Relaxed structures from a DFT study of the aqueous equilibrium [Ru(H2O)6]³⁺ + H2P2O7²⁻ ⇌ [Ru(H2P2O7)(H2O)5]⁺ + H2O; ligand, in any protonation state: pyrophosphate

They can include metastable forms and fragments. Learned potentials proposed many of the starting structures.

A dissolved species (12 H, 12 O, 2 P and 1 Ru atoms, charge +1, doublet), relaxed in B3LYP-D4 in a continuum of water:
27
pbc="F F F"
Ru -1.011 0.103 0.784
O 0.515 1.186 0.1
P 0.949 1.408 -1.358
O 1.81 2.734 -1.418
O -0.161 1.357 -2.343
O 2.105 0.349 -1.642
P 2.487 -1.064 -0.894
O 1.451 -2.066 -1.319
O 3.901 -1.367 -1.544
O 2.683 -0.827 0.564
O -2.291 1.108 -0.542
O -0.874 -1.4 -0.556
O -1.235 1.562 2.224
O 0.422 -0.784 2.018
O -2.604 -0.899 1.642
H 1.286 3.552 -1.49
H 0.055 -1.724 -0.866
H 3.879 -1.63 -2.481
H -1.768 1.262 -1.368
H -3.084 0.609 -0.803
H -1.434 -1.296 -1.345
H -2.146 1.845 2.418
H -0.799 1.387 3.077
H 0.206 -1.695 2.28
H 1.297 -0.834 1.524
H -3.253 -1.295 1.032
H -2.385 -1.579 2.304

A dissolved species (10 H, 11 O, 2 P and 1 Ru atoms, charge +1, doublet), relaxed in B3LYP-D4 in a continuum of water:
24
pbc="F F F"
Ru -0.394 0.677 -0.483
O -0.213 -1.326 -0.363
P 1.181 -1.955 -0.181
O 2.188 -1.582 -1.204
O 1.04 -3.516 -0.093
O 1.67 -1.526 1.295
P 1.383 -0.113 2.044
O 1.047 0.898 0.95
O -0.013 -0.361 2.783
O 2.502 0.191 2.949
O -1.864 0.597 0.972
O 1.128 0.789 -1.882
O -1.82 0.458 -1.98
O -0.614 2.724 -0.572
H 0.414 -3.861 0.571
H -0.005 -0.99 3.525
H -1.544 0.119 1.769
H -2.709 0.193 0.709
H 0.826 0.857 -2.804
H 1.692 -0.032 -1.819
H -2.721 0.244 -1.678
H -1.908 1.217 -2.584
H -1.41 3.067 -1.016
H 0.146 3.231 -0.909

A dissolved species (10 H, 11 O, 2 P and 1 Ru atoms, charge +1, doublet), relaxed in B3LYP-D4 in a continuum of water:
24
pbc="F F F"
Ru -0.869 0.253 0.116
O 0.743 0.395 -1.08
P 1.603 -0.855 -1.356
O 0.852 -2.005 -1.923
O 2.876 -0.424 -2.172
O 2.302 -1.238 0.039
P 1.666 -1.071 1.526
O 0.152 -1.021 1.348
O 2.061 0.422 1.932
O 2.226 -2.108 2.405
O -1.922 1.503 -1.169
O -2.509 0.146 1.361
O -1.542 -1.423 -0.893
O -0.175 1.88 1.193
H 2.769 -0.413 -3.14
H 3.008 0.593 2.077
H -1.726 2.454 -1.088
H -2.892 1.42 -1.133
H -2.951 -0.72 1.418
H -3.204 0.817 1.241
H -0.773 -1.839 -1.379
H -2.234 -1.244 -1.553
H 0.752 1.738 1.487
H -0.212 2.742 0.743

A dissolved species (10 H, 11 O, 2 P and 1 Ru atoms, charge +1, doublet), relaxed in B3LYP-D4 in a continuum of water:
24
pbc="F F F"
Ru 0.099 0.771 0.516
O -0.76 -1.046 0.715
P -1.521 -1.662 -0.476
O -2.599 -0.825 -1.054
O -2.071 -3.074 -0.071
O -0.381 -1.998 -1.576
P 0.963 -1.12 -1.776
O 0.562 0.32 -1.421
O 1.119 -1.237 -3.338
O 2.096 -1.674 -0.992
O 1.898 -0.047 1.154
O -1.661 1.582 -0.225
O 1.017 2.602 0.32
O -0.436 1.226 2.47
H -1.424 -3.708 0.291
H 2.028 -1.138 -3.675
H 1.891 -0.412 2.056
H 2.155 -0.782 0.532
H -2.211 0.85 -0.617
H -2.214 2.026 0.441
H 0.57 3.255 -0.247
H 1.283 3.061 1.137
H -0.543 2.173 2.673
H 0.138 0.857 3.164

A dissolved species (12 H, 12 O, 2 P and 1 Ru atoms, charge +1, doublet), relaxed in B3LYP-D4 in a continuum of water:
27
pbc="F F F"
Ru 1.208 0.386 -0.193
O -0.365 -0.303 -1.204
P -1.21 -1.555 -0.92
O -0.469 -2.66 -0.259
O -1.938 -1.971 -2.261
O -2.48 -1.057 -0.097
P -2.715 0.299 0.803
O -1.945 0.106 2.078
O -2.426 1.509 -0.019
O -4.281 0.227 1.039
O 0.16 2.191 -0.169
O 2.09 -1.515 -0.319
O 0.551 -0.085 1.655
O 1.968 0.946 -2.026
O 2.912 1.168 0.681
H -1.395 -2.503 -2.87
H -0.451 0.014 1.879
H -4.582 -0.477 1.641
H 0.374 2.764 0.586
H -0.827 1.998 -0.104
H 2.731 -1.719 0.384
H 1.354 -2.171 -0.232
H 0.851 -0.946 1.993
H 2.919 0.794 -2.168
H 1.779 1.862 -2.299
H 3.338 0.624 1.368
H 2.85 2.073 1.033

A dissolved species (10 H, 11 O, 2 P and 1 Ru atoms, charge +1, doublet), relaxed in B3LYP-D4 in a continuum of water:
24
pbc="F F F"
Ru -0.629 -0.603 0.285
O -0.688 1.185 -0.684
P 0.331 2.272 -0.306
O 0.113 3.537 -1.211
O 0.369 2.653 1.125
O 1.767 1.697 -0.795
P 2.153 0.123 -0.831
O 1.4 -0.505 0.353
O 1.873 -0.467 -2.161
O 3.696 0.113 -0.536
O -0.575 -1.488 -1.583
O -2.698 -0.667 0.273
O -0.618 0.337 2.127
O -0.556 -2.45 1.22
H 0.111 3.386 -2.174
H 3.978 0.486 0.319
H -0.671 -2.456 -1.585
H 0.289 -1.27 -2.027
H -3.112 -0.791 -0.6
H -3.113 -1.31 0.876
H -0.286 1.27 2.019
H -1.479 0.382 2.577
H -0.296 -2.434 2.159
H -1.359 -2.997 1.159

A dissolved species (12 H, 12 O, 2 P and 1 Ru atoms, charge +1, doublet), relaxed in B3LYP-D4 in a continuum of water:
27
pbc="F F F"
Ru 1.191 0.408 -0.161
O -0.406 -0.229 -1.165
P -1.178 -1.544 -0.98
O -0.36 -2.674 -0.472
O -1.953 -1.856 -2.323
O -2.428 -1.194 -0.053
P -2.669 0.033 0.999
O -1.836 -0.245 2.22
O -2.452 1.348 0.323
O -4.208 -0.274 1.258
O 0.085 2.16 0.087
O 2.136 -1.444 -0.411
O 0.64 -0.251 1.669
O 1.839 1.166 -1.973
O 2.921 1.146 0.7
H -1.428 -2.331 -2.991
H -0.355 -0.233 1.943
H -4.638 0.332 1.886
H 0.328 2.674 0.875
H -0.888 1.918 0.197
H 1.413 -2.12 -0.472
H 2.667 -1.531 -1.221
H 1.007 -1.115 1.926
H 2.8 1.142 -2.128
H 1.544 2.074 -2.166
H 3.341 0.587 1.377
H 2.889 2.052 1.056

A dissolved species (10 H, 11 O, 2 P and 1 Ru atoms, charge +1, doublet), relaxed in B3LYP-D4 in a continuum of water:
24
pbc="F F F"
Ru 0.508 -0.034 0.764
O -1.181 -0.994 0.146
P -2.257 -0.195 -0.605
O -3.434 -1.148 -1.016
O -2.775 1.007 0.091
O -1.579 0.202 -2.026
P -0.004 0.481 -2.234
O 0.483 1.11 -0.917
O 0.725 -0.747 -2.643
O -0.084 1.601 -3.336
O 0.5 -1.158 2.505
O 2.258 0.91 1.352
O -0.613 1.448 1.662
O 1.573 -1.507 -0.207
H -3.188 -1.955 -1.506
H 0.705 1.687 -3.902
H 1.125 -0.884 3.201
H 0.617 -2.117 2.385
H 2.729 0.52 2.111
H 2.173 1.862 1.535
H -0.725 1.368 2.626
H -1.519 1.479 1.251
H 2.532 -1.512 -0.045
H 1.429 -1.423 -1.191

A dissolved species with 12 outer waters (34 H, 23 O, 2 P and 1 Ru atoms, charge +1, doublet), relaxed in B3LYP-D4 in a continuum of water:
60
pbc="F F F"
Ru -0.96 0.747 0.086
O -1.721 -1.043 -0.354
P -1.945 -1.567 -1.784
O -2.926 -0.819 -2.604
O -2.263 -3.09 -1.66
O -0.489 -1.526 -2.505
P 0.714 -0.48 -2.245
O 0.072 0.816 -1.747
O 1.32 -0.217 -3.643
O 1.669 -1.11 -1.267
O 0.617 -0.209 1.019
O -2.555 1.602 -0.871
O -0.264 2.605 0.6
O -1.984 0.62 1.933
H -1.824 -3.525 -0.846
H 2.137 -0.795 -3.941
H 0.228 -0.946 1.59
H 1.181 -0.639 0.321
H -2.825 1.074 -1.652
H -3.365 1.681 -0.254
H 0.584 2.867 0.122
H -0.195 2.735 1.585
H -1.555 1.235 2.586
H -1.846 -0.286 2.285
O 4.036 -4.304 -0.302
H 4.227 -3.467 -0.787
H 4.37 -4.156 0.596
O 3.305 -1.621 -4.339
H 3.915 -1.125 -4.908
H 3.791 -1.775 -3.49
O -4.272 4.408 1.429
H -4.091 4.628 2.355
H -3.432 4.607 0.945
O -0.781 -1.957 2.37
H -0.459 -2.337 3.201
H -0.935 -2.72 1.76
O 1.706 2.996 -1.051
H 1.327 2.226 -1.526
H 2.588 2.71 -0.768
O 1.323 -3.815 -0.701
H 2.229 -4.098 -0.443
H 1.417 -2.862 -0.918
O -1.04 -3.984 0.455
H -1.251 -4.884 0.75
H -0.1 -4.015 0.109
O -4.411 1.749 0.9
H -4.412 2.706 1.168
H -3.839 1.304 1.554
O 4.204 -1.946 -1.777
H 3.332 -1.563 -1.512
H 4.87 -1.298 -1.497
O 1.842 0.971 3.301
H 1.594 0.579 2.438
H 2.645 1.486 3.124
O -0.436 2.407 3.227
H -0.601 3.078 3.907
H 0.425 1.965 3.445
O -2.004 4.78 -0.055
H -1.408 4.024 0.127
H -1.482 5.567 0.162

A dissolved species with 12 outer waters (36 H, 24 O, 2 P and 1 Ru atoms, charge +1, doublet), relaxed in B3LYP-D4 in a continuum of water:
63
pbc="F F F"
Ru -1.153 -0.383 0.388
O 0.416 0.588 -0.429
P 1.141 0.622 -1.766
O 2.036 1.91 -1.797
O 0.294 0.49 -2.992
O 2.259 -0.522 -1.754
P 2.479 -1.866 -0.858
O 1.427 -2.864 -1.251
O 3.881 -2.337 -1.374
O 2.51 -1.481 0.597
O -2.485 0.641 -0.876
O -1.028 -1.941 -0.897
O -1.31 1.188 1.672
O 0.143 -1.328 1.708
O -2.686 -1.352 1.358
H 1.478 2.797 -1.797
H -0.114 -2.336 -1.013
H 4.633 -1.658 -1.21
H -2.403 0.383 -1.809
H -3.427 0.462 -0.605
H -1.384 -1.774 -1.824
H -2.22 1.376 2.037
H -0.596 1.258 2.389
H -0.211 -2.226 1.922
H 1.059 -1.442 1.315
H -3.585 -1.235 0.978
H -2.471 -2.301 1.541
O -3.836 1.639 2.437
H -4.066 2.582 2.464
H -4.053 1.302 3.322
O 4.409 1.713 -0.245
H 3.961 1.48 0.599
H 3.663 1.856 -0.862
O 0.571 3.966 -1.806
H -0.107 3.674 -2.465
H 0.098 3.93 -0.935
O 0.664 1.471 3.333
H 1.488 1.208 2.849
H 0.627 0.888 4.106
O 0.245 -4.918 0.157
H 0.898 -5.494 0.582
H 0.771 -4.222 -0.302
O -4.752 0.045 0.364
H -4.664 0.676 1.115
H -5.68 0.058 0.086
O -1.182 2.754 -3.569
H -2.052 2.658 -3.152
H -0.725 1.896 -3.401
O -1.318 -3.6 1.936
H -0.802 -4.159 1.294
H -1.404 -4.125 2.746
O -0.718 3.784 0.593
H -1.576 4.237 0.588
H -0.922 2.866 0.866
O 2.978 0.786 1.984
H 3.628 0.561 2.667
H 2.828 -0.056 1.483
O -1.576 -1.407 -3.39
H -0.921 -0.664 -3.366
H -2.412 -1.025 -3.696
O 5.696 -0.549 -1.013
H 6.316 -0.767 -0.3
H 5.239 0.289 -0.722
